Relaxed structures from a DFT study of interstitial H in amorphous In-Ga-Zn oxide (In:Ga:Zn = 2:2:1)

They can include metastable forms and reference structures, such as a clean host or a free molecule. Learned potentials proposed many of the starting structures, and made any amorphous part.

A periodic cell (Ga28HIn28O98Zn14, charge +1), relaxed in r2SCAN:
169
Lattice="12.8371 0 0 0 12.8371 0 0 0 12.8371" pbc="T T T"
O 6.286 1.618 0.116
O 6.667 9.175 0.244
O 0.306 0.109 0.43
Ga 7.839 0.631 0.359
O 4.762 11.468 0.406
O 2.576 5.008 0.547
H 3.41 8.64 0.451
O 9.306 1.673 0.585
Ga 11.566 11.972 0.58
In 5.665 3.65 0.67
Ga 11.159 8.814 0.687
O 6.426 6.266 0.801
Ga 1.297 10.03 0.829
In 1.11 6.476 1.018
Ga 2.604 3.187 1.076
In 8.118 10.522 1.057
O 9.432 5.021 1.177
O 2.099 8.437 1.249
O 9.455 8.935 1.299
O 12.329 10.245 1.252
O 3.297 0.812 1.518
O 12.59 4.708 1.47
O 11.992 7.426 1.612
Ga 7.797 5.562 1.845
O 2.176 11.311 1.824
Ga 1.451 0.38 1.901
O 10.403 12.037 1.939
O 7.459 12.395 1.875
Zn 11.008 5.79 1.977
In 5.907 8.033 1.955
O 7.181 3.803 2.086
Ga 4.005 11.208 2.097
In 9.332 2.991 2.159
O 1.47 2.404 2.351
O 4.219 3.485 2.355
O 11.297 2.458 2.59
Ga 12.835 3.407 2.83
O 4.331 6.76 2.848
O 4.483 9.5 2.751
O 7.317 9.518 2.876
O 7.62 6.845 3.12
In 4.384 1.374 3.19
O 1.294 6.608 3.155
In 2.762 8.184 3.242
Zn 12.311 10.775 3.214
O 0.3 12.832 3.296
In 10.927 0.541 3.394
In 9.071 8.361 3.364
Ga 4.184 5.04 3.464
Ga 7.513 0.203 3.616
O 4.744 12.042 3.599
O 8.975 1.347 3.723
O 6.333 1.697 3.746
O 10.914 9.288 3.703
O 10.482 6.432 3.82
In 12.36 7.715 3.862
O 0.844 9.471 3.867
O 8.775 4.043 4.009
Ga 6.933 3.46 4.078
In 6.025 10.283 4.338
O 5.781 4.846 4.39
O 12.806 4.077 4.545
O 2.923 4.615 4.723
O 11.359 11.73 4.735
Zn 6.623 6.514 4.826
O 3.35 1.204 4.941
Zn 1.274 5.58 4.884
O 7.484 11.698 4.877
Ga 9.77 5.279 5.078
O 5.899 8.215 5.188
O 2.795 8.484 5.305
In 0.383 0.101 5.423
Ga 10.51 10.148 5.368
O 11.256 1.412 5.469
Zn 9.167 2.368 5.476
O 9.061 8.841 5.527
O 0.35 7.033 5.677
Ga 1.307 9.679 5.66
O 1.87 11.534 5.827
In 2.702 2.928 5.891
O 7.136 3.053 5.973
Ga 12.173 3.054 6.004
In 3.919 12.311 5.958
O 10.375 3.883 6.135
O 8.178 5.997 6.056
Ga 4.398 8.585 6.11
O 0.907 1.972 6.184
O 4.754 10.427 6.19
O 12.034 9.51 6.285
Ga 10.553 0.222 6.798
O 8.717 0.93 6.795
Ga 9.056 7.545 6.804
O 9.786 11.272 6.804
O 5.849 0.056 6.875
O 10.638 6.559 6.913
Ga 6.115 1.828 6.968
In 7.703 11.795 7.087
O 4.346 2.381 7.294
In 12.383 7.716 7.445
O 12.384 12.315 7.404
In 7.417 4.519 7.524
O 1.457 9.592 7.538
O 2.484 4.206 7.639
O 12.503 3.859 7.707
O 4.15 8.179 7.901
Zn 11.325 10.51 7.904
O 5.525 5.27 7.979
Zn 1.417 11.547 7.981
O 6.728 10.118 8.081
In 10.777 4.849 8.22
O 3.397 12.116 8.209
O 10.812 1.327 8.323
Ga 4.212 4.018 8.259
O 6.808 2.568 8.541
O 8.625 7.757 8.539
Ga 2.382 8.412 8.55
In 4.701 10.395 8.621
Ga 1.139 3.481 8.725
O 9.003 4.028 8.724
In 8.832 1.726 8.848
O 1.148 7.101 8.757
O 11.617 8.929 9.047
Zn 4.979 6.783 9.095
Ga 11.918 0.178 9.293
In 3.566 1.131 9.33
O 1.541 1.786 9.342
Ga 7.47 9.007 9.341
O 8.212 12.365 9.276
O 10.827 11.497 9.526
O 11.452 6.162 9.747
O 0.628 11.857 9.826
O 4.152 3.24 9.919
O 3.071 9.48 9.903
O 6.249 7.83 10.132
In 10.104 7.854 10.224
O 1.099 4.529 10.26
Ga 0.396 6.252 10.251
O 5.357 0.81 10.482
O 3.784 6.222 10.498
O 8.77 9.622 10.479
O 5.53 10.703 10.55
Zn 6.699 12.246 10.451
In 6.393 2.651 10.639
Zn 2.341 11.116 10.746
Ga 9.315 11.402 10.657
In 12.204 10.203 10.769
O 11.758 1.082 10.924
O 8.394 1.935 10.851
O 2.84 0.095 11.204
In 2.975 4.446 11.329
Zn 2.879 7.77 11.281
In 0.938 1.027 11.388
O 8.848 6.57 11.369
In 6.803 6.533 11.623
Zn 10.183 2.01 11.675
O 10.971 3.773 11.737
O 6.411 4.433 11.679
O 1.161 6.946 11.753
O 11.404 8.487 11.758
Zn 9.777 5.108 11.912
O 1.177 10.103 11.864
O 10.715 11.202 12.021
O 8.005 11.94 12.085
Ga 5.287 9.992 12.209
O 1.376 2.783 12.416
In 4.421 0.635 12.506
O 4.095 8.587 12.549
O 3.957 2.855 12.574
Zn 12.611 3.725 12.556

A periodic cell (Ga28HIn28O98Zn14, charge +1), relaxed in HSE06:
169
Lattice="12.8371 0 0 0 12.8371 0 0 0 12.8371" pbc="T T T"
O 6.277 1.579 0.148
O 6.619 9.184 0.255
O 0.327 0.121 0.43
Ga 7.837 0.608 0.374
H 3.392 8.644 0.429
O 4.751 11.479 0.405
O 2.56 5.014 0.529
O 9.294 1.659 0.596
Ga 11.598 11.974 0.573
In 5.675 3.596 0.679
Ga 11.146 8.814 0.69
O 6.468 6.309 0.785
Ga 1.294 10.025 0.827
In 1.1 6.483 1.014
In 8.067 10.489 1.045
Ga 2.608 3.203 1.071
O 9.436 5.018 1.191
O 2.092 8.432 1.245
O 12.33 10.228 1.228
O 9.448 8.966 1.317
O 3.303 0.803 1.54
O 12.597 4.722 1.481
O 11.98 7.433 1.616
Ga 7.798 5.566 1.84
O 2.171 11.308 1.813
Ga 1.454 0.382 1.911
O 7.522 12.364 1.89
Zn 11.009 5.793 1.999
In 5.907 8.026 1.963
O 10.546 12.035 2.011
O 7.182 3.813 2.077
Ga 3.994 11.204 2.091
In 9.327 2.986 2.156
O 1.467 2.418 2.326
O 4.226 3.482 2.354
O 11.291 2.492 2.603
O 4.476 9.492 2.727
Ga 0.007 3.417 2.831
O 4.339 6.748 2.84
O 7.297 9.503 2.88
O 1.289 6.631 3.144
O 7.638 6.842 3.121
In 4.405 1.353 3.192
In 2.775 8.17 3.218
Zn 12.225 10.802 3.188
O 0.322 0.034 3.327
In 10.964 0.587 3.424
In 9.06 8.374 3.374
Ga 4.196 5.029 3.469
Ga 7.54 0.195 3.623
O 4.75 12.028 3.58
O 8.993 1.344 3.727
O 6.356 1.691 3.707
O 10.893 9.294 3.717
O 10.486 6.437 3.832
In 12.363 7.746 3.86
O 0.808 9.506 3.864
O 8.766 4.028 4.003
Ga 6.933 3.452 4.076
In 6.014 10.293 4.327
O 5.794 4.846 4.386
O 12.827 4.075 4.543
O 2.93 4.612 4.725
Zn 6.635 6.521 4.823
O 11.35 11.756 4.769
Zn 1.274 5.592 4.867
O 7.464 11.698 4.884
O 3.431 1.221 4.967
Ga 9.757 5.27 5.054
O 5.885 8.221 5.171
O 2.811 8.52 5.26
In 0.377 0.094 5.441
Ga 10.499 10.159 5.379
O 11.257 1.426 5.494
Zn 9.18 2.368 5.486
O 9.057 8.836 5.527
Ga 1.337 9.705 5.623
O 0.353 7.057 5.661
O 1.885 11.556 5.836
In 2.716 2.926 5.888
O 7.122 3.046 5.974
Ga 12.189 3.059 5.998
In 3.93 12.322 5.991
O 10.392 3.9 6.112
O 8.192 5.993 6.059
Ga 4.398 8.603 6.099
O 0.926 1.971 6.152
O 4.756 10.438 6.18
O 11.993 9.514 6.304
Ga 10.551 0.213 6.804
O 8.716 0.932 6.804
Ga 9.075 7.54 6.801
O 9.764 11.275 6.812
O 5.86 0.059 6.889
O 10.657 6.575 6.943
Ga 6.113 1.829 6.984
In 7.697 11.797 7.098
O 4.348 2.372 7.317
In 12.389 7.74 7.426
O 12.377 12.318 7.408
In 7.417 4.51 7.512
O 1.449 9.582 7.493
O 2.493 4.189 7.632
O 12.497 3.834 7.712
O 4.136 8.17 7.877
Zn 11.306 10.501 7.917
O 5.535 5.249 7.994
Zn 1.412 11.535 7.974
O 6.712 10.124 8.102
In 10.787 4.856 8.204
O 3.41 12.12 8.219
O 10.795 1.292 8.344
Ga 4.213 4.007 8.268
O 6.813 2.571 8.548
O 8.636 7.776 8.527
Ga 2.373 8.418 8.518
In 4.694 10.398 8.633
Ga 1.145 3.476 8.718
O 9.017 4.018 8.671
O 1.135 7.119 8.749
In 8.831 1.723 8.847
Zn 4.969 6.78 9.087
O 11.626 8.917 9.063
Ga 11.91 0.154 9.306
In 3.566 1.132 9.347
O 1.558 1.792 9.346
Ga 7.468 8.994 9.338
O 8.206 12.361 9.29
O 10.821 11.477 9.541
O 11.445 6.137 9.759
O 0.619 11.835 9.809
O 4.148 3.241 9.929
O 3.056 9.495 9.859
O 6.269 7.79 10.124
O 1.115 4.538 10.237
Ga 0.391 6.248 10.234
In 10.106 7.842 10.211
O 5.352 0.824 10.5
O 3.761 6.21 10.478
O 8.762 9.61 10.479
Zn 6.69 12.246 10.46
In 6.398 2.651 10.632
O 5.51 10.708 10.554
Zn 2.313 11.118 10.741
Ga 9.305 11.387 10.662
O 8.395 1.95 10.84
In 12.188 10.192 10.78
O 11.775 1.07 10.926
O 2.832 0.101 11.206
In 2.967 4.441 11.326
O 8.857 6.543 11.339
Zn 2.856 7.746 11.269
In 0.943 1.046 11.389
In 6.826 6.498 11.609
Zn 10.183 2.002 11.681
O 6.407 4.409 11.702
O 1.132 6.939 11.749
O 10.976 3.754 11.771
O 11.361 8.499 11.761
Zn 9.789 5.098 11.929
O 1.158 10.107 11.862
O 10.715 11.231 12.025
O 7.997 11.926 12.095
Ga 5.255 10.004 12.208
O 1.385 2.796 12.399
In 4.402 0.637 12.514
O 4.048 8.617 12.51
O 3.959 2.85 12.586
Zn 12.618 3.729 12.583

A periodic cell (Ga28HIn28O98Zn14, charge +1), relaxed in r2SCAN:
169
Lattice="12.8371 0 0 0 12.8371 0 0 0 12.8371" pbc="T T T"
O 6.989 9.502 0.071
O 6.219 1.538 0.252
O 0.304 0.089 0.391
Ga 7.832 0.655 0.374
O 4.782 11.493 0.41
O 2.547 5.093 0.534
Ga 11.609 11.896 0.545
O 9.241 1.765 0.586
In 5.703 3.557 0.666
O 6.664 6.6 0.7
Ga 11.181 8.785 0.708
Ga 1.364 9.888 0.742
O 2.071 8.195 1.04
Ga 2.551 3.258 1.076
O 9.328 4.961 1.189
In 0.955 6.322 1.153
O 9.448 8.861 1.232
O 12.388 10.193 1.24
In 8.373 10.678 1.162
O 3.286 0.696 1.539
O 12.465 4.622 1.476
O 11.941 7.378 1.647
Ga 7.729 5.63 1.834
In 5.735 8.165 1.788
O 2.165 11.183 1.773
O 10.301 11.963 1.802
Ga 1.449 0.319 1.863
Zn 10.885 5.771 1.927
O 7.461 12.424 1.898
Ga 3.996 11.212 2.084
In 9.292 2.997 2.218
O 7.063 3.912 2.174
O 1.447 2.366 2.289
O 4.172 3.478 2.33
O 11.252 2.34 2.575
Ga 12.774 3.306 2.799
O 4.311 6.727 2.772
O 4.411 9.514 2.83
O 7.262 9.483 2.8
In 4.38 1.375 3.161
O 1.258 6.578 3.215
O 7.687 6.753 3.246
In 2.742 8.134 3.207
Zn 12.436 10.684 3.214
O 0.293 12.766 3.24
In 9.024 8.323 3.332
In 10.87 0.424 3.352
Ga 4.162 5.03 3.454
Ga 7.447 0.206 3.642
O 4.751 12.038 3.601
O 8.962 1.282 3.736
O 10.898 9.227 3.654
O 6.314 1.726 3.764
O 10.495 6.359 3.81
O 0.88 9.355 3.878
In 12.303 7.642 3.954
Ga 6.88 3.506 4.125
O 8.752 3.978 4.068
In 6.006 10.211 4.352
O 12.792 4 4.502
O 5.686 4.847 4.488
O 11.387 11.633 4.639
O 2.88 4.567 4.676
Zn 6.569 6.525 4.826
O 3.382 1.212 4.93
Zn 1.243 5.509 4.919
O 7.454 11.659 4.857
Ga 9.765 5.267 5.11
O 5.887 8.219 5.265
O 2.84 8.413 5.307
Ga 10.514 10.096 5.331
In 0.388 0.054 5.386
O 11.3 1.319 5.425
Zn 9.119 2.358 5.455
O 9.024 8.845 5.476
O 0.358 6.956 5.741
Ga 1.39 9.611 5.676
O 1.882 11.489 5.749
In 2.719 2.909 5.883
In 3.922 12.3 5.912
Ga 12.177 2.979 5.956
O 7.097 3.076 6.01
O 10.378 3.802 6.108
O 8.116 5.963 6.077
O 0.932 1.925 6.177
Ga 4.391 8.539 6.228
O 12.003 9.412 6.271
O 4.71 10.408 6.253
O 10.596 6.48 6.736
Ga 9.044 7.517 6.721
O 9.819 11.275 6.748
Ga 10.576 0.216 6.793
O 8.742 0.934 6.78
O 5.862 0.064 6.862
Ga 6.094 1.837 6.984
In 7.734 11.81 7.04
O 4.345 2.426 7.337
O 12.4 12.277 7.376
In 12.39 7.644 7.496
O 1.486 9.597 7.548
O 12.509 3.828 7.635
O 2.488 4.233 7.595
In 7.358 4.559 7.575
Zn 11.366 10.506 7.855
O 4.183 8.123 8.015
O 6.778 10.149 7.994
Zn 1.464 11.554 7.974
In 10.747 4.781 8.105
O 3.391 12.254 8.128
O 5.521 5.355 8.203
O 10.847 1.328 8.305
Ga 4.204 4.091 8.26
O 6.81 2.573 8.549
O 8.73 7.796 8.468
Ga 1.142 3.442 8.628
In 4.773 10.546 8.584
O 8.986 4.022 8.722
Ga 2.467 8.53 8.69
In 8.85 1.722 8.822
O 1.245 7.208 8.824
O 11.66 8.961 9.047
Ga 7.541 9.032 9.2
O 8.257 12.344 9.229
Ga 11.922 0.171 9.297
In 3.592 1.188 9.318
O 1.563 1.811 9.343
O 11.584 6.255 9.35
Zn 4.97 6.853 9.472
O 10.829 11.49 9.509
O 3.19 9.797 9.796
O 0.627 11.897 9.819
O 4.178 3.346 9.947
Ga 0.45 6.173 10.093
In 10.218 7.785 10.147
O 1.12 4.495 10.156
O 6.364 7.981 10.176
O 5.364 0.917 10.508
O 8.796 9.55 10.488
O 5.598 10.901 10.514
Zn 6.789 12.416 10.456
In 6.439 2.733 10.624
Ga 9.325 11.371 10.648
In 12.245 10.221 10.719
O 8.385 1.853 10.819
O 3.558 6.357 10.774
Zn 2.349 11.208 10.77
O 11.74 1.092 10.928
O 2.811 0.19 11.217
In 2.901 4.398 11.328
In 0.917 1.134 11.394
O 9.041 6.595 11.371
O 10.714 3.879 11.637
Zn 10.159 2.027 11.665
O 11.524 8.439 11.769
O 1.216 10.039 11.788
O 6.943 4.244 11.921
Zn 9.004 4.735 11.911
O 0.467 6.669 11.867
H 12.597 7.42 11.885
In 7.462 7.722 11.946
O 10.749 11.09 12.009
Ga 5.402 10.121 12.141
O 8.116 12.03 12.065
Zn 3.221 7.514 12.248
O 1.247 2.945 12.393
Zn 12.37 3.82 12.448
In 4.407 0.623 12.505
O 3.907 2.875 12.592
O 4.603 8.621 12.812

A periodic cell (Ga28HIn28O98Zn14, charge +1), relaxed in HSE06:
169
Lattice="12.8371 0 0 0 12.8371 0 0 0 12.8371" pbc="T T T"
O 7.012 9.514 0.042
O 6.196 1.503 0.292
O 0.316 0.093 0.397
Ga 7.826 0.651 0.394
O 4.771 11.493 0.415
O 2.533 5.115 0.531
Ga 11.628 11.893 0.543
O 9.209 1.786 0.593
In 5.708 3.52 0.671
O 6.695 6.63 0.698
Ga 11.188 8.783 0.724
Ga 1.368 9.882 0.738
O 2.074 8.183 1.028
Ga 2.551 3.283 1.073
In 8.376 10.678 1.149
O 9.334 4.96 1.205
In 0.938 6.332 1.169
O 12.398 10.187 1.245
O 9.464 8.897 1.257
O 12.469 4.626 1.495
O 3.293 0.667 1.565
O 11.941 7.383 1.666
Ga 7.73 5.629 1.828
In 5.752 8.17 1.785
O 2.163 11.167 1.776
O 10.33 11.979 1.8
Ga 1.449 0.312 1.874
O 7.491 12.408 1.909
Zn 10.89 5.773 1.961
Ga 3.989 11.213 2.088
In 9.299 2.996 2.226
O 7.052 3.925 2.168
O 1.445 2.364 2.256
O 4.171 3.477 2.328
O 11.249 2.337 2.591
Ga 12.777 3.293 2.794
O 4.329 6.712 2.751
O 4.411 9.505 2.812
O 7.25 9.48 2.785
In 4.4 1.368 3.153
O 1.257 6.607 3.222
O 7.716 6.753 3.236
In 2.77 8.106 3.176
Zn 12.412 10.662 3.228
In 9.02 8.335 3.323
O 0.297 12.767 3.256
In 10.878 0.419 3.358
Ga 4.178 5.021 3.456
Ga 7.461 0.206 3.646
O 4.75 12.021 3.607
O 8.976 1.272 3.743
O 6.332 1.726 3.729
O 10.895 9.211 3.674
O 10.516 6.353 3.829
O 0.885 9.364 3.921
In 12.304 7.656 4.01
Ga 6.882 3.506 4.119
O 8.748 3.971 4.063
In 6.006 10.215 4.335
O 12.824 3.976 4.496
O 5.704 4.859 4.478
O 11.37 11.619 4.64
O 2.897 4.567 4.681
Zn 6.597 6.537 4.815
O 3.472 1.247 4.945
Zn 1.247 5.505 4.91
O 7.421 11.668 4.866
Ga 9.767 5.264 5.112
O 5.92 8.242 5.26
O 2.932 8.415 5.257
Ga 10.454 10.099 5.337
In 0.372 0.033 5.395
O 11.306 1.304 5.437
O 8.966 8.844 5.444
Zn 9.127 2.355 5.457
Ga 1.581 9.661 5.613
O 1.935 11.533 5.728
O 0.364 6.944 5.762
In 2.725 2.907 5.877
Ga 12.194 2.961 5.942
In 3.956 12.33 5.924
O 7.081 3.074 6.006
O 0.952 1.905 6.138
O 10.4 3.794 6.077
O 8.118 5.962 6.081
Ga 4.447 8.539 6.246
O 11.791 9.332 6.349
O 4.689 10.416 6.282
O 10.586 6.461 6.717
Ga 9.061 7.525 6.697
O 9.778 11.302 6.74
Ga 10.574 0.21 6.806
O 8.74 0.951 6.797
O 5.87 0.075 6.882
Ga 6.089 1.849 6.999
In 7.726 11.828 7.051
O 4.344 2.426 7.349
O 12.393 12.252 7.356
In 12.382 7.659 7.496
O 1.452 9.58 7.457
O 12.501 3.785 7.634
O 2.489 4.216 7.585
In 7.357 4.553 7.559
Zn 11.312 10.486 7.874
O 4.149 8.061 7.992
O 6.759 10.18 8.014
Zn 1.456 11.543 7.965
In 10.757 4.778 8.068
O 3.389 12.296 8.127
O 5.529 5.33 8.206
O 10.843 1.293 8.327
Ga 4.2 4.082 8.262
O 8.756 7.843 8.437
O 6.812 2.583 8.554
Ga 1.143 3.446 8.626
Ga 2.453 8.546 8.626
In 4.77 10.615 8.585
O 9 4.012 8.662
In 8.856 1.728 8.819
O 1.22 7.255 8.854
O 11.678 8.952 9.098
Ga 7.544 9.038 9.182
O 8.247 12.347 9.243
Ga 11.916 0.147 9.319
In 3.578 1.205 9.338
O 11.572 6.25 9.32
O 1.56 1.826 9.362
Zn 4.968 6.841 9.464
O 10.818 11.479 9.514
O 3.149 9.855 9.691
O 0.611 11.87 9.796
O 4.156 3.342 9.947
O 1.141 4.527 10.127
Ga 0.427 6.184 10.088
In 10.213 7.79 10.142
O 6.373 7.976 10.148
O 5.354 0.934 10.527
O 8.788 9.554 10.477
O 5.559 10.923 10.529
Zn 6.782 12.422 10.471
In 6.447 2.733 10.615
Ga 9.319 11.367 10.648
In 12.24 10.201 10.734
O 8.389 1.868 10.802
O 3.592 6.327 10.805
Zn 2.323 11.221 10.757
O 11.749 1.078 10.942
O 2.793 0.206 11.227
In 2.892 4.391 11.326
O 9.017 6.608 11.345
In 0.912 1.169 11.411
O 10.71 3.876 11.648
Zn 10.156 2.031 11.673
O 11.503 8.425 11.789
O 1.213 10.048 11.79
O 6.919 4.217 11.931
Zn 9.02 4.759 11.923
O 0.347 6.57 11.889
H 12.504 7.335 11.91
In 7.442 7.728 11.921
O 10.765 11.096 12.005
O 8.126 12.04 12.074
Ga 5.413 10.134 12.155
Zn 3.285 7.447 12.306
O 1.248 2.984 12.373
Zn 12.377 3.894 12.445
In 4.389 0.62 12.513
O 3.9 2.877 12.605
O 4.638 8.616 12.813

A periodic cell (Ga28HIn28O98Zn14, charge +1), relaxed in r2SCAN:
169
Lattice="12.8371 0 0 0 12.8371 0 0 0 12.8371" pbc="T T T"
O 6.24 1.511 0.228
O 6.579 9.192 0.259
O 4.612 11.356 0.285
O 0.334 0.081 0.432
Ga 7.843 0.598 0.401
O 9.285 1.677 0.597
O 2.576 5.006 0.62
Ga 11.553 12.013 0.587
In 5.695 3.55 0.699
Ga 11.147 8.808 0.713
O 6.399 6.261 0.757
Ga 1.26 10.11 0.952
In 8.059 10.482 1.042
Ga 2.602 3.167 1.08
In 1.051 6.395 1.116
O 9.415 5.02 1.181
O 1.98 8.436 1.208
O 9.433 8.932 1.297
O 12.292 10.268 1.254
O 3.274 0.862 1.483
O 12.54 4.707 1.554
O 11.953 7.426 1.66
Ga 7.76 5.566 1.791
Ga 1.442 0.417 1.93
In 5.886 8 1.934
O 2.186 11.349 1.902
O 7.471 12.35 1.901
Zn 10.949 5.808 2.02
Ga 4.026 11.152 2.05
O 10.43 12.057 1.972
O 7.193 3.798 2.12
In 9.328 2.998 2.173
O 1.469 2.412 2.398
O 4.238 3.45 2.36
O 11.299 2.465 2.592
O 4.465 9.464 2.73
O 4.319 6.739 2.83
Ga 12.834 3.402 2.899
O 7.285 9.487 2.875
O 7.607 6.822 3.105
In 4.412 1.339 3.16
O 1.275 6.627 3.207
In 2.762 8.171 3.189
Zn 12.234 10.794 3.231
O 0.284 0.008 3.315
In 10.931 0.565 3.424
Ga 4.196 5.019 3.448
In 9.044 8.352 3.368
O 4.779 12.016 3.527
Ga 7.517 0.186 3.632
O 8.972 1.34 3.73
O 10.878 9.302 3.707
O 6.341 1.684 3.776
O 10.476 6.446 3.865
In 12.336 7.733 3.919
O 0.805 9.489 3.853
O 8.804 4.021 4.046
Ga 6.944 3.461 4.091
In 6.013 10.26 4.348
O 5.782 4.844 4.4
O 12.815 4.086 4.601
O 2.917 4.609 4.694
Zn 6.627 6.518 4.83
O 11.329 11.75 4.774
O 3.345 1.189 4.898
Zn 1.291 5.597 4.933
O 7.478 11.672 4.881
Ga 9.781 5.274 5.11
O 5.873 8.211 5.207
O 2.806 8.51 5.253
In 0.394 0.106 5.438
Ga 10.473 10.149 5.38
O 11.276 1.431 5.485
Zn 9.185 2.378 5.48
O 9.028 8.84 5.522
Ga 1.329 9.679 5.632
O 0.378 7.055 5.722
O 1.874 11.528 5.811
In 2.717 2.923 5.858
O 7.156 3.061 5.978
In 3.904 12.335 5.961
Ga 12.194 3.059 6.063
O 8.192 6.005 6.068
Ga 4.372 8.572 6.137
O 0.93 1.972 6.213
O 10.393 3.889 6.181
O 4.714 10.431 6.22
O 11.976 9.488 6.292
Ga 10.569 0.211 6.789
O 8.732 0.93 6.783
Ga 9.088 7.554 6.81
O 9.784 11.271 6.823
O 5.855 0.051 6.871
Ga 6.134 1.824 6.947
O 10.668 6.569 6.935
In 7.718 11.798 7.077
O 4.373 2.406 7.245
O 12.406 12.312 7.417
In 7.442 4.525 7.528
In 12.422 7.744 7.493
O 1.408 9.573 7.508
O 2.523 4.227 7.602
O 12.536 3.889 7.755
O 4.104 8.126 7.913
Zn 11.321 10.498 7.911
O 5.555 5.301 7.967
O 6.759 10.125 8.023
Zn 1.429 11.534 7.984
Ga 4.255 4.034 8.212
In 10.787 4.862 8.242
O 3.375 12.239 8.155
O 10.832 1.332 8.308
O 6.825 2.561 8.524
O 8.677 7.805 8.537
Ga 2.401 8.52 8.615
In 4.75 10.532 8.563
Ga 1.205 3.532 8.735
O 9.014 4.027 8.749
In 8.852 1.719 8.838
O 1.194 7.195 8.875
Zn 5.022 6.84 9.09
O 11.619 8.932 9.086
Ga 11.923 0.186 9.295
In 3.553 1.196 9.333
Ga 7.501 9.054 9.324
O 8.232 12.37 9.265
O 1.527 1.83 9.361
O 10.828 11.511 9.517
O 3.097 9.784 9.746
O 11.484 6.157 9.77
O 4.195 3.282 9.889
O 0.609 11.838 9.854
O 6.306 7.891 10.094
O 1.312 4.614 10.241
Ga 0.419 6.243 10.279
In 10.083 7.835 10.264
O 5.345 0.822 10.494
O 8.796 9.64 10.492
O 5.63 10.742 10.479
Zn 6.744 12.312 10.47
In 6.396 2.644 10.6
Ga 9.323 11.417 10.654
O 8.38 1.864 10.842
O 4.449 6.135 10.844
In 12.187 10.221 10.772
Zn 2.326 11.226 10.752
O 11.743 1.093 10.927
O 2.807 0.182 11.204
O 8.754 6.531 11.316
In 0.913 1.11 11.409
In 3.125 4.58 11.396
In 6.65 6.382 11.511
H 4.38 7.629 11.577
Zn 10.15 2.009 11.674
O 10.928 3.778 11.76
O 6.66 4.267 11.8
O 11.414 8.507 11.78
Zn 9.664 5.07 11.906
O 1.088 6.848 11.853
O 1.251 10.063 11.911
Zn 2.251 8.335 11.96
O 10.733 11.243 12.014
O 4.138 8.436 12.121
Ga 5.277 9.922 12.059
O 8.016 11.932 12.102
In 4.405 0.598 12.499
O 1.299 2.812 12.498
O 3.955 2.884 12.549
Zn 12.515 3.704 12.673
